Relaxed surfaces of C4Hf8Br7SeAu (P3m1)

Miller indices refer to the conventional cell with roughly a = 6.9 Å, c = 10.5 Å. A slab's termination, or an adsorbate's site, needn't be the most stable one. Unless it was free, the lattice is the bulk crystal's, which may come from another functional.

A (0001) slab (1 Au, 7 Br, 4 C, 8 Hf and 1 Se atoms), relaxed in PBEsol with the first 8 atoms held:
21
Lattice="6.8801 0 0 -3.44 5.9583 0 0 0 23.3866" pbc="T T F"
Hf 1.724 0.995 11.651
Hf 5.156 0.995 11.651
Hf 0 3.972 11.654
Hf 3.44 3.967 11.651
C 0 0 12.819
C -1.713 2.983 12.82
C 1.713 2.983 12.82
C 0 5.951 12.82
Au 3.44 1.986 7.486
Br 0 1.988 9.761
Br -1.718 4.964 9.761
Br 1.718 4.964 9.761
Se 3.44 1.986 9.896
Hf 0 1.994 13.963
Hf 3.44 1.986 13.956
Hf -1.713 4.961 13.963
Hf 1.713 4.961 13.963
Br 1.723 0.995 15.873
Br 5.157 0.995 15.873
Br 0 3.972 15.881
Br 3.44 3.969 15.873

A (0001) slab (2 Au, 14 Br, 8 C, 16 Hf and 2 Se atoms), relaxed in PBEsol with the first 24 atoms held:
42
Lattice="6.8801 0 0 0 11.9167 0 0 0 25.4543" pbc="T T F"
Hf 1.724 0.995 11.651
Hf 5.156 0.995 11.651
Hf 0 3.972 11.654
Hf 3.44 3.967 11.651
Hf 1.716 6.954 11.651
Hf 5.164 6.954 11.651
Hf 0 9.926 11.651
Hf 3.44 9.931 11.654
C 0 0 12.819
C 1.713 2.983 12.82
C 5.167 2.983 12.82
C 0 5.951 12.82
C 3.44 5.958 12.819
C 1.727 8.941 12.82
C 5.153 8.941 12.82
C 3.44 11.909 12.82
Hf 0 1.999 13.949
Hf 3.44 1.986 13.936
Hf 1.709 4.959 13.949
Hf 5.171 4.959 13.949
Hf 0 7.944 13.936
Hf 3.44 7.958 13.949
Hf 1.731 10.917 13.949
Hf 5.149 10.917 13.949
Au 0 8.001 7.497
Br 0 1.991 9.769
Br 1.717 4.965 9.767
Br 5.163 4.965 9.767
Br 3.44 7.944 9.763
Br 1.722 10.92 9.767
Br 5.158 10.92 9.767
Se 3.44 1.985 9.865
Se 0 7.945 9.901
Br 1.728 0.986 15.848
Br 5.153 0.986 15.848
Br 3.44 3.967 15.85
Br 0 9.929 15.849
Br 0 3.97 15.862
Br 1.718 6.956 15.851
Br 5.162 6.956 15.851
Br 3.44 9.941 15.867
Au 3.44 0.016 18.167
